Relaxed structures from a DFT study of an adlayer of acac on Al/Sc-terminated Al3Sc(111)

They can include metastable forms and reference structures, such as a clean host or a free molecule. Learned potentials proposed many of the starting structures, and made any amorphous part.

A slab (Al48C25H35O10Sc16), relaxed in rev-vdW-DF2 with the first 32 atoms held:
134
Lattice="11.5808 0 0 -5.7904 10.0292 0 0 0 27.5" pbc="T T F"
Sc 0 0 6
Al 2.895 0 6
Sc 5.79 0 6
Al 8.686 0 6
Al -1.448 2.507 6
Al 1.448 2.507 6
Al 4.343 2.507 6
Al 7.238 2.507 6
Sc -2.895 5.015 6
Al 0 5.015 6
Sc 2.895 5.015 6
Al 5.79 5.015 6
Al -4.343 7.522 6
Al -1.448 7.522 6
Al 1.448 7.522 6
Al 4.343 7.522 6
Al 1.448 0.836 8.364
Al 4.343 0.836 8.364
Al 7.238 0.836 8.364
Al 10.133 0.836 8.364
Sc 0 3.343 8.364
Al 2.895 3.343 8.364
Sc 5.79 3.343 8.364
Al 8.686 3.343 8.364
Al -1.448 5.85 8.364
Al 1.448 5.85 8.364
Al 4.343 5.85 8.364
Al 7.238 5.85 8.364
Sc -2.895 8.358 8.364
Al 0 8.358 8.364
Sc 2.895 8.358 8.364
Al 5.79 8.358 8.364
Al -0.028 1.622 10.745
Sc 8.701 1.677 10.706
Al -1.441 4.228 10.698
Al 4.318 4.213 10.684
Al 7.206 4.169 10.728
Al -2.877 6.642 10.694
Sc 5.782 6.702 10.733
Al -4.396 9.225 10.742
Al 1.431 9.237 10.704
Sc 2.889 1.68 10.807
Al 5.796 1.691 10.758
Al 1.398 4.167 10.776
Sc 0.051 6.735 10.818
Al 2.874 6.668 10.771
Al -1.531 9.16 10.788
Al 4.236 9.148 10.913
Al -4.222 7.57 12.921
Al 7.266 2.475 13.034
Al -1.396 2.702 12.953
Sc 5.705 0.02 13.085
Al 1.358 2.441 13.094
Al 4.421 2.625 13.057
Al 5.71 4.954 13.068
Al -1.458 7.287 13.106
Sc 2.857 4.956 13.179
Sc 8.622 4.993 13.181
Sc 11.44 0.018 13.258
Al 4.331 7.4 13.274
Al 1.571 7.654 13.36
Al 2.792 0.014 13.773
O 4.33 1.213 14.326
O -1.505 8.723 14.299
O 1.278 3.901 14.369
Al -0.327 4.981 14.427
Al 7.872 0.106 14.618
O 5.39 8.383 14.655
O 9.674 0.602 14.937
O 0.81 6.48 14.857
O 8.212 4.911 15.188
C 5.406 0.893 15.31
C 2.485 4.088 15.265
H 0.556 1.285 15.414
O -3.733 9.816 15.412
H 5.557 3.041 15.476
H 2.698 1.938 15.6
C -1.372 8.723 15.698
H -0.341 2.735 15.783
C 5.888 2.144 16.017
H 5.814 5.058 16.023
C 5.35 8.31 15.997
C 10.134 0.992 16.127
C -0.169 1.706 16.121
H 6.986 2.225 16.09
C 2.714 2.885 16.135
C 1.473 6.258 16.074
H 4.205 6.541 16.101
H -1.55 6.639 16.096
O -0.714 4.694 16.2
C 2.301 5.209 16.175
H -3.068 7.52 16.184
H 3.262 8.002 16.219
C -0.806 9.832 16.187
C 7.911 4.824 16.424
C -1.993 7.588 16.409
O 1.801 9.88 16.418
C 4.212 7.551 16.536
H 3.696 2.986 16.611
C -4.153 9.604 16.632
C 6.532 5.233 16.839
C 6.286 8.851 16.874
H 1.971 2.843 16.951
H 6.537 6.319 17.037
H 0.939 8.129 16.983
H 0.264 1.74 17.123
H 5.496 2.21 17.051
H 2.816 5.095 17.135
C 1.077 7.079 17.25
C 9.448 0.899 17.341
C -1.365 4.396 17.286
H -0.642 9.916 17.261
C 8.837 4.436 17.421
C 8.205 0.319 17.469
H 3.103 0.892 17.536
H -1.863 7.692 17.495
H 4.234 7.482 17.633
H 0.129 6.712 17.671
C 2.353 0.155 17.827
H 6.202 4.721 17.754
H 6.024 8.724 17.927
H 1.842 6.99 18.036
H 9.953 1.286 18.225
H 0.447 3.671 18.206
H 8.436 4.256 18.421
H -2.928 9.39 18.4
H 1.634 0.629 18.516
C -0.516 4.106 18.502
C 7.498 0.221 18.785
H 6.601 0.866 18.779
H -0.29 5.046 19.034
H 1.36 9.223 18.97
H -1.031 3.441 19.21
H 8.147 0.538 19.611

A slab (Al48C25H35O10Sc16), relaxed in rev-vdW-DF2 with the first 32 atoms held:
134
Lattice="11.5808 0 0 -5.7904 10.0292 0 0 0 27.5" pbc="T T F"
Sc 0 0 6
Al 2.895 0 6
Sc 5.79 0 6
Al 8.686 0 6
Al -1.448 2.507 6
Al 1.448 2.507 6
Al 4.343 2.507 6
Al 7.238 2.507 6
Sc -2.895 5.015 6
Al 0 5.015 6
Sc 2.895 5.015 6
Al 5.79 5.015 6
Al -4.343 7.522 6
Al -1.448 7.522 6
Al 1.448 7.522 6
Al 4.343 7.522 6
Al 1.448 0.836 8.364
Al 4.343 0.836 8.364
Al 7.238 0.836 8.364
Al 10.133 0.836 8.364
Sc 0 3.343 8.364
Al 2.895 3.343 8.364
Sc 5.79 3.343 8.364
Al 8.686 3.343 8.364
Al -1.448 5.85 8.364
Al 1.448 5.85 8.364
Al 4.343 5.85 8.364
Al 7.238 5.85 8.364
Sc -2.895 8.358 8.364
Al 0 8.358 8.364
Sc 2.895 8.358 8.364
Al 5.79 8.358 8.364
Sc 8.69 1.642 10.628
Al 0.029 1.636 10.688
Al -1.432 4.147 10.713
Al 1.507 4.181 10.699
Al 7.252 4.178 10.719
Sc -0.042 6.649 10.706
Al -1.387 9.237 10.673
Al 4.38 9.193 10.74
Sc 2.917 1.661 10.767
Al 4.346 4.229 10.798
Al -2.903 6.741 10.792
Al 2.899 6.695 10.829
Al -4.335 9.195 10.827
Al 1.416 9.189 10.771
Al 5.791 1.692 10.856
Sc 5.835 6.681 10.969
Al 10.153 2.433 12.872
Al 1.367 2.594 12.956
Al 7.326 2.555 13.003
Al 0.006 4.905 12.977
Al 1.346 7.598 13.01
Al -1.419 7.698 13.008
Sc -2.861 4.987 13.086
Al 4.183 7.664 13.123
Al -2.895 9.951 13.063
Al 2.809 9.993 13.059
Al 4.253 2.661 13.181
Sc 11.523 0.053 13.416
Sc 2.741 5.067 13.386
Sc 5.832 0.148 13.572
Al 5.798 4.909 13.668
Al 7.142 7.425 13.668
O -1.183 4.388 14.403
O -2.479 6.812 14.357
O 4.213 6.331 14.484
O 1.771 0.252 14.616
O 4.869 1.721 14.748
O 10.663 0.3 15.32
O 1.739 4.828 15.252
O 6.441 4.87 15.348
H -0.005 6.358 15.338
O 6.772 7.639 15.405
H 8.976 2.277 15.505
O 0.745 9.744 15.53
C -1.181 3.864 15.642
C -2.113 6.705 15.696
H 1.96 7.249 15.707
H 8.251 3.87 15.761
C 4.022 6.593 15.835
H -0.429 7.987 15.828
H 3.161 8.539 15.841
H -1.774 9.91 15.757
C 1.928 0.291 15.93
H 3.946 3.966 15.889
C 4.921 2.075 16.023
C 9.111 3.242 16.038
C -0.677 6.928 15.991
C 2.915 7.517 16.178
H 2.901 2.625 16.353
C 1.174 4.501 16.366
C 11.118 0.569 16.49
C 3.916 3.044 16.485
C -0.099 3.892 16.489
C -2.585 9.832 16.485
C 6.221 5.559 16.565
C 7.088 6.888 16.561
C 6.408 0.228 16.708
C -3.026 6.6 16.666
H -2.692 8.757 16.693
C 0.902 0.647 16.791
C 4.831 6.074 16.759
C 5.739 1.432 16.94
H -0.47 6.674 17.038
H 9.076 3.056 17.117
H 9.133 0.856 17.269
H 2.792 7.525 17.266
H 3.463 0.304 17.426
H 4.062 3.289 17.543
H -0.321 3.523 17.493
H 6.423 3.62 17.494
C 10.139 0.631 17.633
H 2.858 5.114 17.594
C 1.804 4.861 17.693
H -2.618 6.503 17.676
H 5.764 8.176 17.72
H 1.173 0.766 17.842
C 6.633 4.66 17.751
H 4.564 6.298 17.793
C 6.74 7.697 17.838
H 0.523 8.501 17.938
H 2.118 9.253 17.918
C 1.047 9.469 17.922
H 5.649 1.76 17.975
H 7.706 4.731 17.966
H -4.096 8.472 18.038
H 1.281 5.731 18.131
H 4.32 9.679 18.139
H 10.439 1.373 18.387
H 1.688 4.031 18.408
H 6.08 4.915 18.667
H 6.713 7.034 18.716
H 0.804 10.013 18.843

A slab (Al48C25H35O10Sc16), relaxed in rev-vdW-DF2 with the first 32 atoms held:
134
Lattice="11.5808 0 0 -5.7904 10.0292 0 0 0 27.5" pbc="T T F"
Sc 0 0 6
Al 2.895 0 6
Sc 5.79 0 6
Al 8.686 0 6
Al -1.448 2.507 6
Al 1.448 2.507 6
Al 4.343 2.507 6
Al 7.238 2.507 6
Sc -2.895 5.015 6
Al 0 5.015 6
Sc 2.895 5.015 6
Al 5.79 5.015 6
Al -4.343 7.522 6
Al -1.448 7.522 6
Al 1.448 7.522 6
Al 4.343 7.522 6
Al 1.448 0.836 8.364
Al 4.343 0.836 8.364
Al 7.238 0.836 8.364
Al 10.133 0.836 8.364
Sc 0 3.343 8.364
Al 2.895 3.343 8.364
Sc 5.79 3.343 8.364
Al 8.686 3.343 8.364
Al -1.448 5.85 8.364
Al 1.448 5.85 8.364
Al 4.343 5.85 8.364
Al 7.238 5.85 8.364
Sc -2.895 8.358 8.364
Al 0 8.358 8.364
Sc 2.895 8.358 8.364
Al 5.79 8.358 8.364
Al 0.027 1.633 10.743
Sc 8.714 1.691 10.749
Al 4.365 4.231 10.715
Al -2.885 6.626 10.723
Al 2.856 6.639 10.695
Sc 5.801 6.726 10.695
Al -1.456 9.2 10.749
Al 1.445 9.244 10.717
Al 4.304 9.216 10.742
Sc 2.924 1.701 10.763
Al 5.808 1.669 10.831
Al -1.435 4.205 10.758
Al 1.391 4.181 10.785
Al 7.22 4.194 10.771
Sc 0.007 6.728 10.77
Al -4.247 9.162 10.857
Al 4.202 7.498 12.862
Al -1.338 2.623 13.029
Al -1.565 7.384 13.04
Al 1.479 2.314 13.116
Al 7.203 2.554 13.1
Al 4.368 2.683 13.095
Al 5.784 5.008 13.11
Al 1.524 7.744 13.112
Sc 5.735 9.983 13.15
Sc 2.858 5.033 13.192
Al 7.201 7.428 13.22
Sc 5.748 0.01 13.288
Sc 8.687 4.978 13.371
O -1.8 8.892 14.211
Al 8.487 0.376 14.386
O 4.238 1.34 14.406
O 1.45 3.724 14.405
Al -0.158 4.798 14.421
O 1.168 6.275 14.378
Al 2.585 0.111 14.507
O -4.686 8.819 14.712
O 4.381 9.718 14.765
C 2.65 3.902 15.236
C 5.306 1.196 15.329
H 4.617 7.31 15.263
C -0.861 8.757 15.3
H 0.611 1.426 15.364
C 2.138 6.357 15.388
O 8.613 4.855 15.492
H 5.344 3.307 15.613
H -1.062 6.633 15.649
C 2.845 5.242 15.691
H 6.178 6.561 15.668
H 1.856 8.457 15.744
C -0.299 9.929 15.794
C 5.451 7.324 15.976
C 6.131 8.671 16.029
O 8.277 0.925 16.117
H -0.906 1.937 16.14
C 5.727 2.401 16.102
C 5.081 9.825 16.051
C -0.097 1.191 16.178
H 3.034 1.967 16.245
H 6.819 2.461 16.161
O -0.099 4.67 16.245
C -1.16 7.591 16.17
O 2.792 0.145 16.285
C 2.122 7.535 16.279
C 2.721 2.985 16.425
H 3.621 5.355 16.448
H -2.215 7.648 16.491
H 0.398 9.806 16.619
H 6.341 4.8 16.657
C 8.498 4.767 16.756
H 3.085 7.68 16.768
H 1.72 2.958 16.878
H 5.068 7.054 16.97
H 0.424 1.273 17.14
H 5.331 2.372 17.134
H 1.373 7.387 17.076
H -0.533 7.579 17.069
C 8.79 0.393 17.237
H 3.4 3.412 17.175
C -4.564 8.722 17.231
C 4.163 9.738 17.24
C -3.461 9.49 17.317
C -0.649 4.614 17.415
C 7.137 4.88 17.399
C -2.01 4.622 17.671
H 7.059 5.857 17.903
H 6.695 8.151 18.103
H 7.006 4.101 18.166
H 4.565 9.336 18.17
H 6.964 0.23 18.416
H 1.162 5.223 18.395
H -1.605 9.354 18.399
C 7.987 0.635 18.486
H 7.886 1.721 18.649
C 0.315 4.544 18.573
C -2.653 9.646 18.574
H 0.732 3.526 18.655
H -2.297 4.569 18.722
H 3.147 0.678 18.873
H 8.478 0.193 19.363
H -3.061 9.047 19.398
H -0.171 4.795 19.524

A slab (Al48C30H42O12Sc16), relaxed in rev-vdW-DF2 with the first 32 atoms held:
148
Lattice="11.5808 0 0 -5.7904 10.0292 0 0 0 27.5" pbc="T T F"
Sc 0 0 6
Al 2.895 0 6
Sc 5.79 0 6
Al 8.686 0 6
Al -1.448 2.507 6
Al 1.448 2.507 6
Al 4.343 2.507 6
Al 7.238 2.507 6
Sc -2.895 5.015 6
Al 0 5.015 6
Sc 2.895 5.015 6
Al 5.79 5.015 6
Al -4.343 7.522 6
Al -1.448 7.522 6
Al 1.448 7.522 6
Al 4.343 7.522 6
Al 1.448 0.836 8.364
Al 4.343 0.836 8.364
Al 7.238 0.836 8.364
Al 10.133 0.836 8.364
Sc 0 3.343 8.364
Al 2.895 3.343 8.364
Sc 5.79 3.343 8.364
Al 8.686 3.343 8.364
Al -1.448 5.85 8.364
Al 1.448 5.85 8.364
Al 4.343 5.85 8.364
Al 7.238 5.85 8.364
Sc -2.895 8.358 8.364
Al 0 8.358 8.364
Sc 2.895 8.358 8.364
Al 5.79 8.358 8.364
Al 0.041 1.642 10.701
Al 5.795 1.66 10.682
Sc 8.684 1.702 10.725
Al 1.497 4.197 10.661
Al 7.293 4.21 10.676
Al 2.888 6.7 10.669
Al -1.448 9.159 10.654
Al 4.391 9.246 10.744
Sc 2.916 1.639 10.801
Al 4.367 4.148 10.773
Al -1.416 4.166 10.815
Sc 5.782 6.638 10.774
Al -2.918 6.657 10.819
Al 1.537 9.155 10.77
Sc -0.053 6.64 10.895
Al -4.347 9.16 10.898
Al -1.33 2.516 12.949
Al 1.432 2.786 12.926
Al 6.97 2.527 12.984
Al 4.501 7.777 12.95
Sc -0.049 9.974 12.966
Al 5.795 4.906 13.078
Sc 2.953 5.189 13.093
Al 1.255 7.561 13.055
Al -2.792 9.934 13.129
Al 8.813 0.12 13.228
Sc 8.585 4.941 13.352
Al -1.679 7.505 13.391
Sc 0.136 0.189 13.586
Al 4.276 2.446 13.611
Al 7.138 7.413 13.573
Al 0.141 5.058 13.792
O 2.953 7.365 13.924
O 7.369 1.014 14.048
O -1.351 3.861 14.453
O 4.676 5.301 14.525
O 1.947 0.04 14.708
C 2.636 8.701 14.681
C 1.141 8.818 14.724
C 6.525 0.207 14.969
H 1.862 2.187 15.234
O -1.581 7.058 15.221
O 7.812 4.945 15.308
H 8.078 2.738 15.38
O 6.725 7.552 15.413
H 9.309 1.472 15.489
O 4.417 2.661 15.514
H 2.078 3.881 15.548
H 0.67 8.176 15.484
O 11.11 0.506 15.584
O 0.559 5.461 15.61
C -1.537 3.425 15.745
H 4.286 0.723 15.8
C 4.757 5.295 15.848
H -1.649 9.07 15.776
C 8.985 2.434 15.908
C 2.303 0.052 15.981
C 2.141 2.894 16.024
H 2.694 5.945 15.961
H 4.286 8.25 15.957
C 3.266 8.644 16.028
C -2.067 9.945 16.267
C 6.582 0.702 16.374
C 7.209 4.829 16.443
H 3.328 9.656 16.427
H 6.261 1.742 16.464
C 3.535 2.686 16.482
C -1.846 7.221 16.491
C 5.829 4.931 16.632
C 3.533 5.66 16.6
C 7.167 7.492 16.634
C 0.228 4.86 16.724
H 2.662 8.049 16.733
C 0.03 0.495 16.779
H 7.583 0.611 16.821
H 1.405 2.802 16.818
C -0.761 3.874 16.774
H 5.936 0.095 17.014
C 1.384 0.279 16.991
H 8.731 2.29 16.957
H 0.261 7.309 17.038
C -3.098 7.338 17.08
H 3.259 4.818 17.239
H 3.748 6.482 17.292
H -1.892 9.936 17.344
H 5.185 7.884 17.439
C -0.723 7.45 17.481
C 7.958 4.608 17.744
H 5.538 4.824 17.677
H -2.571 4.862 17.653
H -0.966 3.443 17.753
C 6.186 7.63 17.782
H 9.985 1.428 17.909
C 3.71 2.55 17.858
H -0.769 8.478 17.868
H 1.774 0.295 18.008
C 10.749 0.656 18.014
C 0.945 5.117 18.027
H 7.824 3.571 18.077
H 1.497 6.06 18.051
H -3.03 7.414 18.169
H 1.657 4.307 18.25
H 4.427 9.752 18.253
H 2.745 2.509 18.371
H 6.132 6.696 18.355
H -0.844 6.799 18.355
H 7.512 5.221 18.539
H 6.526 8.407 18.477
O 6.015 2.463 18.564
C 4.802 2.365 18.787
H -0.199 0.903 18.878
H 0.215 5.115 18.851
H 3.827 1.037 20.21
C 4.346 2.01 20.205
H 3.634 2.755 20.593
H 5.218 1.955 20.866

A slab (Al48C30H42O12Sc16), relaxed in rev-vdW-DF2 with the first 32 atoms held:
148
Lattice="11.5808 0 0 -5.7904 10.0292 0 0 0 27.5" pbc="T T F"
Sc 0 0 6
Al 2.895 0 6
Sc 5.79 0 6
Al 8.686 0 6
Al -1.448 2.507 6
Al 1.448 2.507 6
Al 4.343 2.507 6
Al 7.238 2.507 6
Sc -2.895 5.015 6
Al 0 5.015 6
Sc 2.895 5.015 6
Al 5.79 5.015 6
Al -4.343 7.522 6
Al -1.448 7.522 6
Al 1.448 7.522 6
Al 4.343 7.522 6
Al 1.448 0.836 8.364
Al 4.343 0.836 8.364
Al 7.238 0.836 8.364
Al 10.133 0.836 8.364
Sc 0 3.343 8.364
Al 2.895 3.343 8.364
Sc 5.79 3.343 8.364
Al 8.686 3.343 8.364
Al -1.448 5.85 8.364
Al 1.448 5.85 8.364
Al 4.343 5.85 8.364
Al 7.238 5.85 8.364
Sc -2.895 8.358 8.364
Al 0 8.358 8.364
Sc 2.895 8.358 8.364
Al 5.79 8.358 8.364
Al -0.002 1.643 10.742
Sc 2.875 1.635 10.701
Sc 8.694 1.668 10.74
Al 1.394 4.169 10.694
Al 4.324 4.176 10.713
Al 2.92 6.724 10.748
Al -2.877 6.753 10.735
Al 4.442 9.187 10.65
Al 5.805 1.726 10.778
Al -1.539 4.192 10.816
Sc 5.823 6.635 10.759
Sc 0.033 6.712 10.802
Al -1.417 9.194 10.799
Al 1.448 9.248 10.769
Al 7.256 4.174 10.857
Al -4.38 9.165 10.895
Al 9.093 0.029 12.896
Al 1.364 2.391 12.998
Al 4.242 2.48 13.012
Al -0.087 4.896 12.976
Sc 2.821 4.946 13.036
Al 5.696 4.95 13.129
Al 1.67 7.682 13.183
Al -2.784 9.745 13.218
Sc 5.99 0.265 13.266
Al -1.242 2.331 13.305
Sc -3.038 5.396 13.329
Al 6.522 7.798 13.387
O 3.388 8.402 13.66
Al -1.028 7.591 14.1
C 4.515 7.859 14.424
O 1.888 6.355 14.48
C 4.287 6.41 14.747
O 6.83 1.702 14.783
H 2.576 3.769 14.884
O 8.521 3.94 14.853
Al 6.766 3.544 15.035
Sc 0.489 0.289 15.058
C 3.028 5.887 15.066
C 9.581 2.973 15.15
H 5.085 5.99 15.372
O 2.152 1.207 15.543
C 7.819 1.172 15.615
H -0.716 4.653 15.617
H 4.226 9.678 15.55
C 2.843 4.557 15.672
C 4.484 8.616 15.735
C 9.021 1.774 15.796
H 1.244 9.205 15.783
H 4.548 2.274 15.873
H 0.043 3.075 15.898
Al -3.364 6.996 15.948
O -0.506 7.424 15.882
C -0.903 3.631 15.982
H 3.737 4.228 16.203
H 4.495 0.582 16.321
H 1.975 4.535 16.343
H 5.413 8.488 16.311
C 7.347 0.018 16.432
H 3.678 8.267 16.403
H 9.66 1.318 16.555
C 4.174 1.586 16.648
C 2.7 1.594 16.66
O 6.238 3.769 16.787
O 6.608 6.878 16.926
H 1.931 7.008 16.864
O -2.95 8.557 16.907
H 6.466 0.299 17.029
O 0.036 0.707 17.052
H -1.16 3.71 17.05
C -0.145 7.557 17.11
H 2.336 9.688 17.117
O -2.52 5.873 17.217
H 4.612 1.838 17.619
H 0.92 5.775 17.609
C 1.101 6.862 17.566
C 1.926 1.923 17.78
H 8.594 3.285 17.759
C 0.622 1.464 17.935
C 6.472 3.483 18.044
C -2.197 8.722 17.959
C -0.883 8.28 18.065
C 6.558 6.874 18.223
H 7.789 1.794 18.271
O 3.72 4.888 18.303
C 7.808 2.885 18.407
H 4.431 7 18.407
C -2.786 5.886 18.482
H 2.408 2.432 18.613
H 1.409 7.189 18.569
H 5.301 8.54 18.63
C 5.328 7.457 18.847
H -1.144 4.562 18.918
H -1.163 2.069 18.966
C 7.604 6.394 19.015
H -0.405 8.421 19.036
C 5.589 3.638 19.103
H -3.879 9.484 19.074
C -0.147 1.717 19.2
C 4.293 4.251 19.2
C -2.793 9.392 19.174
H 3.423 0.367 19.316
C -1.73 5.348 19.41
H 8.049 3.088 19.458
H -1.03 6.161 19.664
H -0.263 0.774 19.764
H 0.353 2.451 19.846
H 5.315 7.309 19.935
H 5.979 3.266 20.055
H 7.472 6.382 20.097
H -2.56 8.803 20.074
H -2.165 4.965 20.342
H 2.567 4.443 20.481
C 3.617 4.136 20.567
H 3.68 3.116 20.976
H 4.119 4.804 21.287

A slab (Al48C30H42O12Sc16), relaxed in rev-vdW-DF2 with the first 32 atoms held:
148
Lattice="11.5808 0 0 -5.7904 10.0292 0 0 0 27.5" pbc="T T F"
Sc 0 0 6
Al 2.895 0 6
Sc 5.79 0 6
Al 8.686 0 6
Al -1.448 2.507 6
Al 1.448 2.507 6
Al 4.343 2.507 6
Al 7.238 2.507 6
Sc -2.895 5.015 6
Al 0 5.015 6
Sc 2.895 5.015 6
Al 5.79 5.015 6
Al -4.343 7.522 6
Al -1.448 7.522 6
Al 1.448 7.522 6
Al 4.343 7.522 6
Al 1.448 0.836 8.364
Al 4.343 0.836 8.364
Al 7.238 0.836 8.364
Al 10.133 0.836 8.364
Sc 0 3.343 8.364
Al 2.895 3.343 8.364
Sc 5.79 3.343 8.364
Al 8.686 3.343 8.364
Al -1.448 5.85 8.364
Al 1.448 5.85 8.364
Al 4.343 5.85 8.364
Al 7.238 5.85 8.364
Sc -2.895 8.358 8.364
Al 0 8.358 8.364
Sc 2.895 8.358 8.364
Al 5.79 8.358 8.364
Al 0.02 1.639 10.7
Sc 2.917 1.687 10.725
Al -1.468 4.227 10.684
Al 4.334 4.21 10.703
Al -2.875 6.654 10.7
Sc 0.022 6.702 10.726
Al -4.363 9.242 10.684
Al 1.439 9.224 10.703
Al 5.798 1.657 10.769
Al 1.383 4.147 10.787
Al 7.22 4.178 10.764
Al 2.902 6.671 10.769
Al -1.512 9.161 10.787
Al 4.324 9.192 10.764
Sc 8.725 1.679 10.855
Sc 5.83 6.693 10.855
Al -1.111 2.846 13.013
Al -4.007 7.86 13.013
Sc 5.732 0.011 13.096
Sc 11.548 0.04 13.094
Al 1.536 2.317 13.132
Al 4.339 2.533 13.098
Al 7.147 2.596 13.116
Sc 2.836 5.026 13.096
Sc 8.653 5.055 13.094
Al -1.359 7.332 13.133
Al 1.445 7.548 13.098
Al 4.252 7.611 13.116
Al 8.562 0.054 13.892
Al 5.667 5.069 13.891
O 4.12 0.907 14.317
O 1.225 5.922 14.317
O 2.693 3.209 14.434
O -0.203 8.224 14.434
O 10.187 0.887 14.632
Al -0.443 4.993 14.562
O 7.292 5.901 14.631
Al -3.337 10.008 14.561
C 5.362 0.869 15.174
C 2.466 5.884 15.174
H 0.478 2.646 15.513
H 5.126 3.002 15.477
H -2.418 7.66 15.514
H 2.23 8.016 15.477
O 5.081 4.977 15.709
O 2.186 9.992 15.71
C 10.367 1.399 15.849
H 6.759 2.431 15.776
C 2.608 3.5 15.793
C 7.471 6.413 15.849
H 3.863 7.445 15.778
C -0.288 8.515 15.793
C 5.696 2.155 15.861
C 2.8 7.169 15.862
H 0.8 1.014 16.119
C 2.437 4.781 16.108
H -2.095 6.028 16.12
C -0.457 9.796 16.108
C 0.119 1.868 16.198
C -2.777 6.882 16.198
H 3.328 1.579 16.415
O -0.516 4.65 16.379
H 0.433 6.595 16.416
O -3.411 9.664 16.378
O 8.183 3.935 16.603
O 5.288 8.95 16.602
C 8.303 0.578 16.793
C 9.421 1.388 16.843
C 2.896 2.481 16.837
C 5.407 5.592 16.792
C 6.525 6.402 16.843
C 0 7.496 16.837
H 5.475 2.124 16.948
H 2.578 7.137 16.948
H 5.359 0.009 17.163
H 0.118 2.252 17.222
H 2.461 5.022 17.163
H -2.778 7.265 17.222
H 2.028 2.185 17.435
H -0.868 7.199 17.436
H 3.634 2.888 17.539
H 0.737 7.904 17.54
C -0.673 4.643 17.679
C -3.568 9.658 17.678
H 9.697 1.857 17.784
C 8.438 4.059 17.806
H 6.801 6.871 17.784
C 5.543 9.073 17.805
C 7.551 0.383 18.083
H 6.671 1.041 18.124
C 4.655 5.397 18.082
H 3.775 6.055 18.123
H 4.315 4.365 18.216
H 1.421 9.38 18.217
C -1.867 4.446 18.343
C -4.762 9.461 18.343
H 3.974 0.734 18.36
H 6.463 3.404 18.415
H 1.079 5.749 18.361
H 3.568 8.418 18.414
H 1.234 3.986 18.459
H -1.661 9.001 18.457
C 0.532 4.824 18.582
C -2.363 9.838 18.581
H 8.197 0.652 18.927
C 7.398 3.739 18.874
H 5.3 5.666 18.927
C 4.503 8.753 18.873
H -1.811 4.49 19.433
H -4.706 9.505 19.432
H 7.209 4.629 19.494
H 4.314 9.643 19.493
H 7.774 2.957 19.553
H 0.214 4.851 19.631
H 4.88 7.971 19.552
H -2.681 9.864 19.63

A slab (Al48C30H42O12Sc16), relaxed in rev-vdW-DF2 with the first 32 atoms held:
148
Lattice="11.5808 0 0 -5.7904 10.0292 0 0 0 27.5" pbc="T T F"
Sc 0 0 6
Al 2.895 0 6
Sc 5.79 0 6
Al 8.686 0 6
Al -1.448 2.507 6
Al 1.448 2.507 6
Al 4.343 2.507 6
Al 7.238 2.507 6
Sc -2.895 5.015 6
Al 0 5.015 6
Sc 2.895 5.015 6
Al 5.79 5.015 6
Al -4.343 7.522 6
Al -1.448 7.522 6
Al 1.448 7.522 6
Al 4.343 7.522 6
Al 1.448 0.836 8.364
Al 4.343 0.836 8.364
Al 7.238 0.836 8.364
Al 10.133 0.836 8.364
Sc 0 3.343 8.364
Al 2.895 3.343 8.364
Sc 5.79 3.343 8.364
Al 8.686 3.343 8.364
Al -1.448 5.85 8.364
Al 1.448 5.85 8.364
Al 4.343 5.85 8.364
Al 7.238 5.85 8.364
Sc -2.895 8.358 8.364
Al 0 8.358 8.364
Sc 2.895 8.358 8.364
Al 5.79 8.358 8.364
Al 0.039 1.64 10.705
Al 5.794 1.659 10.685
Sc 8.681 1.701 10.728
Al 1.495 4.194 10.66
Al 7.294 4.207 10.676
Al 2.885 6.701 10.663
Al -1.448 9.158 10.659
Al 4.389 9.247 10.742
Sc 2.914 1.637 10.802
Al 4.366 4.145 10.767
Al -1.417 4.16 10.822
Sc 5.778 6.639 10.764
Al -2.921 6.657 10.821
Al 1.533 9.158 10.771
Sc -0.057 6.636 10.898
Al -4.349 9.157 10.902
Al 1.431 2.78 12.93
Al 4.496 7.778 12.942
Al -1.332 2.503 12.963
Al 6.961 2.525 13
Al 1.248 7.569 13.045
Sc -0.051 9.981 12.976
Al 5.796 4.902 13.053
Sc 2.946 5.185 13.078
Al -2.793 9.928 13.131
Al 8.814 0.12 13.23
Sc 8.583 4.931 13.356
Al -1.69 7.499 13.405
Sc 0.142 0.176 13.608
Al 4.252 2.435 13.634
Al 7.123 7.396 13.575
Al 0.124 5.064 13.744
O 2.941 7.357 13.908
O 7.38 1.021 14.069
O -1.353 3.844 14.455
O 4.677 5.288 14.493
O 1.962 0.016 14.723
C 2.629 8.689 14.67
C 1.135 8.818 14.724
C 6.532 0.209 14.979
O -1.633 7.062 15.244
H 1.752 2.149 15.26
O 7.814 4.911 15.31
H 9.369 1.496 15.442
O 6.678 7.527 15.419
O 4.323 2.655 15.539
H 0.663 8.173 15.483
O 11.137 0.485 15.617
H 8.081 2.694 15.578
H 1.973 3.846 15.551
O 0.561 5.516 15.552
H 4.297 0.722 15.805
C -1.524 3.451 15.763
C 4.752 5.258 15.813
H -1.601 9.065 15.79
H 2.693 5.911 15.917
H 4.28 8.224 15.935
C 2.327 0.019 15.993
C 9.059 2.407 15.973
C 2.036 2.866 16.04
C 3.264 8.626 16.012
C -2.039 9.933 16.275
C 6.586 0.697 16.388
C 7.192 4.776 16.432
H 3.336 9.642 16.397
H 6.225 1.724 16.494
C 3.432 2.667 16.499
C -1.905 7.211 16.51
C 5.811 4.866 16.601
C 3.532 5.635 16.559
C 7.108 7.468 16.644
C 0.23 4.95 16.684
H 2.659 8.04 16.723
C 0.061 0.451 16.809
H 7.597 0.646 16.817
H 1.305 2.785 16.84
C -0.77 3.978 16.769
H 5.976 0.056 17.031
C 1.411 0.211 17.012
H 8.957 2.168 17.032
C -3.161 7.309 17.097
H 0.196 7.38 17.07
H 3.262 4.802 17.21
H 3.749 6.469 17.236
H -1.864 9.94 17.352
C -0.796 7.449 17.514
H 5.171 8.051 17.465
H 5.505 4.731 17.638
C 7.919 4.549 17.745
H -2.62 4.85 17.686
H -0.973 3.593 17.766
C 6.115 7.612 17.784
C 3.604 2.529 17.875
H 1.804 0.198 18.028
H 9.813 0.219 18.005
H 7.825 3.496 18.044
C 0.973 5.206 17.972
H 1.526 6.149 17.988
H -0.895 8.452 17.951
C 10.805 0.682 18.052
H -0.928 1.756 18.227
H 1.686 4.393 18.18
H 5.907 6.632 18.232
H -3.096 7.378 18.186
H 2.64 2.478 18.387
H -0.887 6.753 18.356
H 7.428 5.121 18.544
O 5.911 2.457 18.575
H 6.542 8.241 18.575
C 4.7 2.339 18.8
H 0.262 5.202 18.811
H 11.331 0.286 18.93
H 3.725 0.983 20.198
C 4.25 1.953 20.211
H 3.544 2.693 20.619
H 5.125 1.881 20.867
